Relaxed structures from a DFT study of an O vacancy in amorphous InGaZnO4 of low density (4.75 g/cm³)

They can include metastable forms and reference structures, such as a clean host or a free molecule. Learned potentials proposed many of the starting structures, and made any amorphous part.

A periodic cell (Ga24In24O95Zn24, charge +2), relaxed in r2SCAN:
167
Lattice="13.6523 0 0 0 13.6523 0 0 0 13.6523" pbc="T T T"
In 5.717 2.562 -0.001
Zn 7.853 5.069 0.215
O 13.183 10.447 0.344
O 6.033 0.59 0.381
In 11.084 9.929 0.453
O 9.734 5.196 0.633
O 11.383 7.88 0.65
Zn 9.648 13.248 0.682
In 1.944 1.794 0.818
O 8.823 9.655 0.791
O 1.878 6.132 0.921
Ga 7.326 10.688 1.113
O 11.127 12.143 1.101
Ga 0.376 5.076 1.225
O 7.513 6.937 1.189
In 5.33 7.539 1.163
O 6.724 3.893 1.257
O 7.904 12.41 1.325
O 4.042 2.149 1.496
O 3.584 8.672 1.522
O 0.678 3.29 1.566
Zn 4.968 0.243 1.929
Ga 2.124 7.598 2.034
O 0.553 8.465 2.139
Ga 0.132 10.318 2.127
O 13.601 12.324 2.283
O 3.802 12.458 2.277
O 9.535 0.479 2.48
Ga 9.733 5.237 2.451
O 6.265 10.086 2.478
In 12.285 7.64 2.565
In 4.135 10.415 2.569
O 13.322 5.789 2.765
O 1.825 1.232 2.864
Zn 10.475 1.998 2.89
O 1.878 10.668 2.937
Ga 6.549 4.247 3.022
Zn 11.807 12.749 2.957
In 1.849 12.852 3.019
Ga 8.002 13.23 2.969
O 10.444 6.761 3.141
O 12.209 9.824 3.14
O 5.585 7.282 3.204
Zn 7.564 7.273 3.156
O 6.448 0.445 3.289
O 10.46 3.774 3.254
In 3.506 2.975 3.371
O 12.163 1.219 3.534
O 8.019 5.345 3.471
In 0.24 2.497 3.578
O 4.819 4.659 3.581
O 2.529 6.69 3.615
Ga 4.278 6.396 4.142
Zn 7.376 10.101 4.147
O 1.882 3.727 4.239
O 8.271 11.9 4.228
O 7.066 3.091 4.411
O 8.402 8.376 4.442
In 0.885 5.557 4.495
Ga 6.185 1.514 4.722
O 3.839 9.996 4.65
O 4.326 1.718 4.793
Ga 2.122 10.576 4.787
O 11.213 12.521 4.866
O 13.132 3.945 5.017
Zn 11.236 4.12 4.999
Zn 12.622 9.576 4.998
In 10.178 7.264 5.128
O 12.252 7.598 5.135
O 1.948 12.413 5.133
Ga 9.521 12.183 5.55
In 11.748 0.736 5.632
In 8.009 4.634 5.61
O 0.866 9.666 5.641
O 6.364 9.651 5.749
O 4.207 7.158 5.825
O 0.168 1.048 5.9
O 9.985 5.265 5.918
Ga 4.667 8.985 5.964
Zn 7.582 8.049 6.281
O 6.108 0.83 6.43
O 11.256 2.595 6.364
O 0.97 6.281 6.422
Ga 1.384 13.459 6.546
O 7.054 6.184 6.604
O 9.439 0.068 6.671
Ga 4.301 1.533 6.654
Zn 13.375 2.934 6.665
O 9.122 10.883 6.756
O 9.59 8.142 6.942
O 12.296 9.645 7.037
In 13.022 7.441 7.12
O 8.197 3.327 7.242
O 2.755 0.822 7.343
Zn 7.267 10.426 7.348
O 4.922 3.098 7.393
In 2.603 7.293 7.378
O 3.814 9.066 7.615
In 0.618 10.252 7.629
Zn 10.086 3.492 7.657
In 7.618 0.221 7.763
O 0.649 12.271 7.865
In 10.575 10.213 8.018
O 6.739 12.067 8.139
Ga 6.622 3.116 8.168
O 6.913 8.661 8.174
O 0.923 8.358 8.268
Zn 10.493 0.006 8.378
O 0.496 3.057 8.363
O 11.616 6.521 8.412
Ga 9.951 7.317 8.503
O 12.16 0.862 8.569
O 2.84 5.693 8.631
In 6.719 6.529 8.642
Zn 4.113 4.319 8.681
Zn 1.884 1.68 8.918
O 6.967 1.629 9.147
Zn 1.301 4.687 9.072
Zn 5.1 8.969 9.102
O 11.245 11.875 9.127
O 11.084 3.747 9.241
O 6.11 4.53 9.294
O 8.714 6.288 9.382
Zn 12.572 2.506 9.532
O 10.296 8.823 9.545
In 13.079 12.946 9.596
O 2.942 3.096 9.726
O 9.146 0.055 9.753
Ga 11.715 5.348 9.868
O 5.398 7.259 10.051
In 6.701 11.729 10.139
O 1.072 0.417 10.2
O 13.492 5.253 10.293
O 5.186 10.367 10.424
O 8.561 10.911 10.567
In 7.923 1.189 11.002
Ga 9.556 9.461 11.097
In 10.184 12.33 11.145
Zn 6.413 4.083 11.159
Ga 8.981 6.245 11.208
O 6.468 13.347 11.346
O 13.349 2.652 11.392
O 10.748 5.844 11.398
Ga 3.122 3.2 11.519
O 12.223 12.938 11.607
Ga 0.745 1.18 11.828
Zn 5.748 6.881 11.832
Ga 0.113 4.396 11.909
O 7.438 5.628 12.002
O 8.932 7.964 11.999
O 1.956 4.541 12.101
Zn 5.632 9.93 12.136
O 10.663 10.468 12.142
O 7.356 2.741 12.174
O 4.754 3.655 12.159
O 2.438 1.784 12.448
O 8.864 13.445 12.602
Zn 3.017 5.683 13.136
O 6.309 8.486 13.113
Ga 6.978 12.995 13.112
O 4.726 6.287 13.317
O 6.339 11.251 13.307
O 12.955 5.159 13.368
Zn 11.24 6.163 13.354
O 0.518 0.442 13.51
Ga 8.123 8.167 13.64
In 12.928 12.465 13.612

A periodic cell (Ga24In24O95Zn24, charge +2), relaxed in HSE06:
167
Lattice="13.6523 0 0 0 13.6523 0 0 0 13.6523" pbc="T T T"
In 5.73 2.559 0.005
Zn 7.857 5.089 0.222
O 13.187 10.457 0.345
O 6.01 0.592 0.374
In 11.099 9.925 0.406
O 9.736 5.204 0.644
O 11.397 7.896 0.642
Zn 9.637 13.234 0.699
In 1.945 1.791 0.828
O 8.8 9.674 0.756
O 1.858 6.16 0.902
In 5.308 7.537 1.129
Ga 7.316 10.704 1.125
O 11.133 12.13 1.084
Ga 0.375 5.09 1.222
O 7.493 6.959 1.151
O 6.72 3.897 1.254
O 7.893 12.416 1.35
O 4.031 2.153 1.511
O 0.679 3.3 1.541
O 3.586 8.69 1.523
Zn 4.963 0.241 1.937
Ga 2.123 7.612 2.025
O 0.555 8.473 2.128
Ga 0.137 10.321 2.13
O 13.606 12.314 2.293
O 3.788 12.454 2.288
O 9.53 0.484 2.484
Ga 9.753 5.239 2.459
In 12.291 7.655 2.546
O 6.26 10.108 2.491
In 4.135 10.421 2.581
O 13.335 5.808 2.765
O 1.8 1.223 2.853
Zn 10.504 1.994 2.854
Ga 6.557 4.252 3.019
O 1.877 10.671 2.955
Zn 11.803 12.696 2.95
In 1.843 12.852 3.033
Ga 8.001 13.238 2.987
O 10.473 6.763 3.136
Zn 7.554 7.268 3.124
O 10.481 3.769 3.235
O 5.575 7.263 3.153
O 12.234 9.819 3.161
O 6.451 0.463 3.295
In 3.523 2.991 3.371
O 12.194 1.24 3.518
In 0.245 2.529 3.531
O 8.029 5.344 3.456
O 4.829 4.662 3.579
O 2.532 6.683 3.588
Ga 4.277 6.403 4.12
O 1.884 3.742 4.184
Zn 7.378 10.101 4.158
O 8.268 11.918 4.253
O 7.061 3.106 4.419
O 8.394 8.359 4.421
In 0.894 5.557 4.486
Ga 6.178 1.531 4.722
O 3.849 10.012 4.658
O 4.324 1.746 4.801
Ga 2.134 10.588 4.799
O 11.19 12.552 4.862
O 13.155 3.926 5.015
Zn 11.251 4.098 4.989
Zn 12.66 9.548 5.016
In 10.177 7.259 5.114
O 1.955 12.419 5.143
O 12.238 7.601 5.174
In 11.786 0.744 5.582
In 8.013 4.639 5.611
Ga 9.515 12.193 5.573
O 0.889 9.688 5.671
O 4.2 7.171 5.794
O 6.369 9.638 5.76
O 0.168 1.005 5.95
O 9.984 5.257 5.871
Ga 4.667 8.988 5.967
Zn 7.576 8.027 6.269
O 6.09 0.803 6.411
O 11.265 2.566 6.353
O 0.972 6.314 6.386
O 7.042 6.166 6.604
Ga 1.394 13.428 6.58
O 9.404 0.049 6.714
Ga 4.3 1.519 6.657
Zn 13.399 2.9 6.664
O 9.157 10.87 6.764
O 9.569 8.108 6.917
In 13.027 7.436 7.135
O 12.321 9.64 7.072
O 8.199 3.34 7.237
O 2.765 0.802 7.357
O 4.937 3.065 7.411
In 2.608 7.279 7.366
Zn 7.296 10.402 7.357
O 3.808 9.044 7.61
In 7.579 0.194 7.741
Zn 10.091 3.457 7.652
In 0.637 10.231 7.658
O 0.676 12.239 7.907
In 10.616 10.241 8.026
Ga 6.638 3.107 8.174
O 6.905 8.647 8.179
O 6.753 12.042 8.158
O 0.933 8.337 8.272
Zn 10.488 0.022 8.399
O 0.505 3.048 8.372
O 11.613 6.547 8.425
Ga 9.945 7.335 8.49
O 12.158 0.86 8.619
O 2.838 5.665 8.584
In 6.725 6.522 8.635
Zn 4.123 4.3 8.688
Zn 1.895 1.671 8.94
O 7.011 1.61 9.127
Zn 1.308 4.676 9.094
Zn 5.093 8.955 9.112
O 11.257 11.881 9.14
O 11.087 3.76 9.232
O 6.127 4.516 9.294
O 8.712 6.31 9.377
Zn 12.571 2.514 9.546
O 10.263 8.851 9.519
In 13.078 12.949 9.617
O 2.954 3.089 9.747
O 9.198 0.071 9.821
Ga 11.706 5.358 9.866
O 5.384 7.227 10.023
O 1.072 0.407 10.224
In 6.684 11.714 10.15
O 13.478 5.241 10.297
O 5.173 10.363 10.434
O 8.54 10.929 10.6
In 7.923 1.17 11.004
Ga 9.535 9.473 11.079
Zn 6.42 4.072 11.168
Ga 8.971 6.26 11.199
In 10.183 12.336 11.163
O 6.467 13.336 11.34
O 13.347 2.647 11.413
O 10.734 5.859 11.389
Ga 3.128 3.202 11.537
O 12.225 12.916 11.623
Ga 0.747 1.18 11.842
Zn 5.749 6.897 11.813
Ga 0.108 4.391 11.911
O 7.438 5.63 11.995
O 8.906 7.981 11.979
O 1.952 4.551 12.071
O 10.664 10.46 12.116
O 7.358 2.714 12.167
O 4.764 3.633 12.172
Zn 5.55 9.987 12.182
O 2.425 1.801 12.469
O 8.844 13.428 12.624
Zn 2.967 5.742 13.093
O 6.271 8.506 13.091
Ga 6.967 13.003 13.113
Zn 11.236 6.162 13.348
O 4.684 6.323 13.278
O 6.306 11.276 13.341
O 12.957 5.16 13.366
O 0.526 0.431 13.517
Ga 8.083 8.201 13.608
In 12.936 12.464 13.609

A periodic cell (Ga24In24O95Zn24, charge +2), relaxed in r2SCAN:
167
Lattice="13.6523 0 0 0 13.6523 0 0 0 13.6523" pbc="T T T"
O 0.391 0.586 0.017
In 5.702 2.545 0.048
In 12.968 12.519 0.097
Zn 7.838 5.094 0.205
In 11.13 9.861 0.177
O 10.924 12.145 0.182
O 5.993 0.572 0.418
O 11.464 7.836 0.509
O 13.162 10.494 0.473
O 9.71 5.183 0.649
O 1.764 6.476 0.611
O 8.86 9.685 0.637
In 1.948 1.822 0.789
Zn 9.627 13.342 0.892
O 7.489 6.996 1.138
In 5.296 7.526 1.099
O 6.681 3.943 1.248
Ga 0.566 5.155 1.152
Ga 7.416 10.719 1.165
O 4.031 2.069 1.528
O 3.608 8.772 1.485
O 7.984 12.392 1.536
O 1.644 3.721 1.563
Ga 2.116 7.723 1.919
Zn 4.965 0.272 1.992
O 0.541 8.511 2.27
Ga 0.032 10.343 2.259
O 3.788 12.485 2.325
In 12.275 7.637 2.444
O 13.415 12.384 2.422
Ga 9.714 5.235 2.47
O 6.347 10.116 2.531
O 13.323 5.774 2.634
In 4.227 10.466 2.555
O 9.696 0.379 2.728
O 1.666 1.29 2.884
O 1.804 10.758 2.915
Ga 6.496 4.331 3.004
In 1.827 12.906 3.034
O 10.453 6.805 3.062
O 5.548 7.324 3.149
Zn 7.541 7.344 3.106
Zn 10.487 1.996 3.214
In 3.286 3.168 3.199
O 12.155 9.77 3.247
Ga 8.046 13.235 3.151
O 6.489 0.501 3.302
O 10.433 3.807 3.311
O 7.983 5.414 3.442
O 2.482 6.651 3.438
O 4.734 4.719 3.478
Zn 12.068 13.034 3.576
O 12.189 1.321 3.885
Ga 4.219 6.439 4.055
In 0.354 2.301 4.247
Zn 7.429 10.159 4.224
O 7.002 3.192 4.404
In 0.802 5.629 4.363
O 8.408 8.411 4.407
O 8.284 11.968 4.462
Ga 6.069 1.642 4.631
O 1.869 3.762 4.563
O 3.862 9.983 4.597
O 4.224 1.913 4.696
Ga 2.149 10.568 4.737
In 10.214 7.305 5.049
Zn 12.718 9.421 5.027
Zn 11.165 4.122 5.105
O 2.025 12.392 5.125
O 13.07 4.057 5.179
O 12.348 7.447 5.162
O 11.303 12.672 5.314
In 7.983 4.692 5.611
O 0.97 9.581 5.623
O 4.102 7.181 5.742
O 6.371 9.637 5.788
Ga 9.564 12.262 5.762
O 0.311 0.969 5.94
O 9.92 5.386 5.873
Ga 4.665 8.986 5.947
In 11.869 0.913 6.206
O 10.697 2.555 6.175
O 5.948 0.826 6.292
Zn 7.61 8.046 6.266
O 0.955 6.041 6.454
Ga 4.223 1.647 6.55
O 6.967 6.231 6.585
Ga 1.5 13.381 6.583
Zn 0.428 4.093 6.797
O 9.174 10.85 6.842
O 9.614 8.13 6.87
O 9.303 0.032 6.968
O 12.398 9.531 7.058
In 13.021 7.337 7.168
O 2.803 0.825 7.349
O 8.104 3.453 7.281
In 2.655 7.218 7.385
Zn 7.335 10.379 7.398
O 4.939 3.077 7.453
In 7.36 0.199 7.622
O 3.829 9.035 7.61
In 0.728 10.15 7.612
Zn 9.972 3.386 7.728
O 0.764 12.168 7.855
In 10.704 10.205 8.007
O 0.974 8.232 8.231
O 6.959 8.652 8.232
O 6.72 12.009 8.181
Ga 6.626 3.094 8.263
O 12.1 0.823 8.364
O 0.582 3.216 8.405
O 11.592 6.49 8.445
Ga 9.913 7.281 8.425
In 6.707 6.51 8.637
Zn 10.346 13.537 8.622
Zn 4.146 4.312 8.735
O 2.86 5.671 8.682
Zn 1.913 1.731 8.88
Zn 5.132 8.987 9.111
O 11.34 11.849 9.118
O 7.162 1.579 9.15
O 11.096 3.696 9.199
Zn 12.614 2.478 9.38
O 6.098 4.511 9.366
O 8.709 6.248 9.351
O 10.185 8.813 9.442
Zn 1.432 4.713 9.502
In 13.116 12.92 9.479
O 2.985 3.085 9.753
Ga 11.665 5.293 9.888
O 5.339 7.236 10
O 1.006 0.51 10.07
In 6.739 11.729 10.192
O 9.69 0.266 10.331
O 13.419 5.258 10.401
O 5.205 10.377 10.45
O 8.584 11.048 10.83
Ga 9.546 9.508 10.994
In 8.036 1.2 11.113
Zn 6.342 4.095 11.243
Ga 8.954 6.267 11.185
O 13.223 2.575 11.327
O 6.501 13.381 11.341
O 10.695 5.776 11.415
Ga 3.07 3.06 11.557
In 10.346 12.389 11.624
O 12.643 13.086 11.607
Ga 0.468 1.001 11.804
Zn 5.706 6.914 11.788
O 10.941 10.323 11.834
Ga 0.028 4.257 11.936
O 1.902 4.507 11.946
O 8.909 8.007 11.918
O 7.406 5.67 11.996
O 7.314 2.757 12.208
O 4.669 3.596 12.223
Zn 5.604 10.041 12.202
O 2.263 1.672 12.386
O 8.751 13.574 12.835
Zn 2.958 5.666 13.019
O 6.252 8.501 13.053
Ga 6.954 13.033 13.13
O 4.673 6.278 13.259
Zn 11.246 6.034 13.358
O 6.337 11.299 13.42
O 12.949 4.935 13.465
Ga 8.071 8.206 13.547

A periodic cell (Ga24In24O95Zn24, charge +2), relaxed in HSE06:
167
Lattice="13.6523 0 0 0 13.6523 0 0 0 13.6523" pbc="T T T"
O 0.407 0.573 0.029
In 5.705 2.542 0.054
In 11.131 9.863 0.147
O 10.923 12.172 0.144
In 12.964 12.529 0.082
Zn 7.841 5.104 0.214
O 5.956 0.57 0.405
O 11.459 7.855 0.509
O 13.135 10.517 0.474
O 1.751 6.468 0.619
O 8.838 9.698 0.616
O 9.712 5.191 0.659
In 1.937 1.824 0.81
Zn 9.601 13.335 0.879
O 7.472 7.008 1.107
In 5.278 7.521 1.072
O 6.675 3.939 1.246
Ga 0.557 5.149 1.164
Ga 7.401 10.73 1.165
O 4.019 2.071 1.542
O 3.607 8.773 1.49
O 1.607 3.706 1.585
O 7.982 12.383 1.558
Ga 2.107 7.725 1.915
Zn 4.962 0.265 2.004
O 0.533 8.522 2.225
Ga 0.027 10.35 2.255
O 3.785 12.465 2.326
In 12.275 7.654 2.433
O 13.428 12.376 2.432
Ga 9.734 5.231 2.477
O 6.341 10.127 2.534
O 13.338 5.803 2.646
In 4.23 10.457 2.567
O 9.676 0.397 2.703
O 1.668 1.265 2.891
O 1.797 10.751 2.926
Ga 6.5 4.328 3.002
In 1.835 12.891 3.033
O 10.482 6.794 3.071
O 5.537 7.296 3.105
Zn 7.531 7.33 3.081
Zn 10.528 1.983 3.177
In 3.306 3.158 3.212
Ga 8.055 13.233 3.162
O 6.496 0.498 3.311
O 10.462 3.795 3.283
O 12.172 9.76 3.256
O 7.99 5.404 3.427
O 2.479 6.649 3.428
O 4.737 4.713 3.483
Zn 12.101 13.03 3.605
O 12.214 1.317 3.884
Ga 4.216 6.437 4.039
Zn 7.438 10.152 4.225
In 0.376 2.282 4.252
O 7 3.198 4.408
In 0.822 5.599 4.352
O 8.399 8.39 4.386
O 8.302 11.977 4.48
Ga 6.082 1.641 4.636
O 1.883 3.746 4.555
O 3.862 9.989 4.602
O 4.242 1.914 4.708
Ga 2.152 10.573 4.741
In 10.202 7.285 5.048
Zn 12.72 9.417 5.045
Zn 11.182 4.089 5.083
O 2.036 12.393 5.124
O 13.098 4.033 5.174
O 12.309 7.474 5.214
O 11.305 12.695 5.337
In 7.979 4.687 5.613
O 0.968 9.611 5.639
O 4.095 7.19 5.72
O 9.918 5.355 5.831
O 6.375 9.624 5.789
Ga 9.571 12.266 5.787
O 0.324 0.948 5.937
Ga 4.665 8.988 5.949
In 11.897 0.915 6.22
O 10.727 2.541 6.187
Zn 7.592 8.02 6.248
O 5.962 0.818 6.292
O 0.946 6.057 6.429
Ga 4.24 1.633 6.556
O 6.951 6.206 6.587
Ga 1.518 13.369 6.591
Zn 0.462 4.107 6.795
O 9.568 8.085 6.85
O 9.215 10.836 6.854
O 9.286 0.008 7.011
O 12.409 9.55 7.097
In 13.021 7.349 7.18
O 2.816 0.818 7.348
O 8.11 3.465 7.285
In 2.656 7.209 7.37
Zn 7.366 10.358 7.399
O 4.954 3.054 7.464
In 7.344 0.172 7.629
O 3.82 9.018 7.601
In 0.738 10.148 7.625
Zn 9.984 3.402 7.714
O 0.787 12.158 7.873
In 10.745 10.258 8.041
O 0.984 8.229 8.216
O 6.936 8.643 8.229
O 6.725 11.986 8.186
Ga 6.64 3.086 8.264
O 12.122 0.83 8.373
O 0.606 3.227 8.408
Ga 9.908 7.313 8.425
O 11.591 6.531 8.464
O 2.857 5.651 8.637
In 6.715 6.506 8.631
Zn 4.16 4.303 8.739
Zn 10.364 13.57 8.651
Zn 1.938 1.735 8.892
O 7.181 1.565 9.136
Zn 5.117 8.97 9.117
O 11.369 11.88 9.143
O 11.111 3.725 9.187
Zn 12.628 2.505 9.381
O 6.115 4.5 9.364
O 8.707 6.278 9.352
O 10.16 8.855 9.421
Zn 1.45 4.715 9.527
In 13.143 12.938 9.492
O 3.01 3.082 9.772
Ga 11.664 5.316 9.891
O 5.336 7.209 9.98
O 1.029 0.515 10.083
In 6.701 11.708 10.187
O 9.704 0.281 10.366
O 13.413 5.258 10.409
O 5.178 10.367 10.464
O 8.551 11.056 10.819
Ga 9.51 9.521 10.98
In 8.021 1.18 11.106
Zn 6.348 4.08 11.246
Ga 8.944 6.277 11.181
O 13.229 2.573 11.339
O 6.479 13.37 11.315
O 10.684 5.795 11.411
Ga 3.077 3.061 11.574
In 10.319 12.391 11.631
O 12.688 13.095 11.611
Ga 0.475 0.998 11.815
Zn 5.713 6.922 11.774
O 10.902 10.335 11.825
Ga 0.024 4.255 11.938
O 1.901 4.516 11.915
O 8.88 8.021 11.9
O 7.408 5.665 11.993
O 7.308 2.727 12.201
O 4.678 3.58 12.236
Zn 5.527 10.066 12.237
O 2.253 1.697 12.415
O 8.703 13.55 12.828
Zn 2.918 5.716 12.981
O 6.226 8.516 13.042
Ga 6.909 13.037 13.107
O 4.636 6.312 13.226
Zn 11.243 6.036 13.357
O 6.307 11.311 13.433
O 12.953 4.935 13.467
Ga 8.043 8.23 13.527

A periodic cell (Ga24In24O95Zn24), relaxed in r2SCAN:
167
Lattice="13.6523 0 0 0 13.6523 0 0 0 13.6523" pbc="T T T"
Zn 7.868 5.06 0.218
In 12.861 12.466 0.168
O 6.074 0.595 0.375
In 11.048 9.938 0.504
O 13.13 10.438 0.458
In 1.889 1.783 0.657
O 9.736 5.201 0.651
O 11.356 7.882 0.654
O 1.9 6.109 0.842
O 8.803 9.652 0.809
Zn 9.644 13.28 0.82
In 5.312 7.472 1.146
O 6.706 3.908 1.247
Ga 0.383 5.061 1.156
O 7.505 6.941 1.188
Ga 7.314 10.688 1.179
O 11.067 12.112 1.301
O 4.037 2.144 1.39
O 7.882 12.398 1.415
O 0.663 3.276 1.484
O 3.597 8.666 1.472
Zn 4.949 0.204 1.857
Ga 2.124 7.587 1.945
O 0.564 8.457 2.075
O 3.818 12.372 2.12
Ga 0.14 10.297 2.228
O 13.604 12.296 2.375
O 9.41 0.571 2.549
Ga 9.737 5.224 2.474
O 6.264 10.087 2.545
In 12.289 7.656 2.566
In 4.116 10.355 2.628
O 1.877 1.24 2.73
O 13.322 5.821 2.66
In 1.911 12.851 2.886
Ga 6.54 4.266 3.015
O 1.882 10.644 3.039
Ga 7.946 13.249 3.046
Zn 10.548 1.925 3.087
O 10.449 6.761 3.145
Zn 11.842 12.805 3.13
In 3.459 2.987 3.236
O 5.577 7.295 3.192
Zn 7.566 7.297 3.16
O 6.348 0.426 3.298
O 10.387 3.74 3.278
O 12.29 9.768 3.294
In 0.265 2.492 3.546
O 4.794 4.675 3.506
O 8 5.363 3.473
O 12.229 1.152 3.563
O 2.531 6.749 3.558
O 1.873 3.837 4.066
Ga 4.257 6.397 4.112
Zn 7.397 10.124 4.208
O 8.232 11.946 4.329
O 7.035 3.109 4.413
In 0.862 5.637 4.41
O 8.423 8.386 4.447
Ga 6.103 1.556 4.681
O 3.847 10.029 4.719
O 4.264 1.852 4.777
O 13.106 4.092 4.904
Ga 2.151 10.721 4.917
Zn 11.215 4.102 4.992
O 2.265 12.594 4.974
O 11.187 12.64 4.998
In 10.234 7.281 5.138
O 12.329 7.543 5.143
Zn 12.774 9.553 5.151
O 0.493 1.541 5.522
In 8.021 4.642 5.615
Ga 9.511 12.268 5.634
O 4.195 7.141 5.801
O 6.382 9.615 5.795
O 9.978 5.288 5.885
O 0.942 9.87 5.893
In 12.182 0.629 5.972
Ga 4.67 8.963 5.986
Ga 1.507 0.119 6.165
O 11.339 2.562 6.287
Zn 7.614 8.033 6.298
O 5.99 0.819 6.372
O 1.012 6.215 6.383
Zn 13.492 3.197 6.546
Ga 4.272 1.645 6.638
O 7.04 6.179 6.619
O 9.26 0.077 6.799
O 9.153 10.883 6.785
O 0.035 12.894 6.814
O 9.586 8.111 6.953
O 12.305 9.495 7.133
O 8.219 3.324 7.242
In 13.056 7.355 7.154
O 2.762 0.891 7.319
O 4.982 3.144 7.413
In 2.61 7.248 7.39
Zn 7.32 10.403 7.384
Zn 10.14 3.315 7.606
In 7.427 0.202 7.718
O 3.864 8.996 7.652
In 0.581 10.208 8.021
In 10.624 10.234 8.049
Ga 6.675 3.135 8.211
O 6.958 8.663 8.235
O 6.7 12.018 8.197
O 12.107 0.799 8.328
O 0.445 3.069 8.307
O 0.943 8.186 8.306
O 11.606 6.456 8.438
Zn 10.389 13.648 8.421
Ga 9.982 7.323 8.525
Zn 4.122 4.293 8.731
O 2.842 5.649 8.661
In 6.731 6.536 8.656
Zn 1.784 1.645 8.911
In 13.281 12.69 8.925
Zn 1.297 4.649 9.105
Zn 5.128 8.974 9.13
O 6.993 1.615 9.168
O 11.047 3.651 9.239
O 11.218 11.92 9.162
O 6.133 4.533 9.331
Zn 12.538 2.37 9.432
O 8.717 6.312 9.398
O 10.311 8.832 9.574
O 2.899 3.042 9.684
Ga 11.684 5.247 9.869
O 9.37 0.226 10.001
O 0.822 0.367 10.033
O 5.383 7.242 10.054
In 6.761 11.701 10.206
O 13.461 5.148 10.313
O 5.214 10.364 10.463
O 8.649 10.991 10.597
In 7.96 1.217 11.068
Ga 9.611 9.531 11.12
Zn 6.352 4.104 11.203
Ga 8.98 6.284 11.218
In 10.36 12.449 11.237
O 13.188 2.522 11.353
O 10.729 5.815 11.398
O 6.529 13.344 11.376
Ga 3.025 2.991 11.491
Ga 0.266 0.841 11.766
Zn 5.739 6.882 11.831
Ga 0.046 4.223 11.902
O 12.291 13.178 11.876
O 7.437 5.654 12.014
O 8.947 8.015 12.004
O 4.66 3.559 12.117
O 1.895 4.352 12.149
O 7.336 2.78 12.196
Zn 5.607 9.946 12.192
O 10.725 10.53 12.182
O 2.267 1.563 12.287
O 8.894 13.456 12.726
Zn 3.034 5.516 13.082
O 6.279 8.461 13.113
Ga 7.047 12.989 13.152
O 12.928 5.11 13.322
O 4.716 6.215 13.293
O 6.383 11.245 13.331
Zn 11.244 6.149 13.357
O 0.473 0.388 13.585
In 5.699 2.561 13.647
Ga 8.105 8.176 13.636
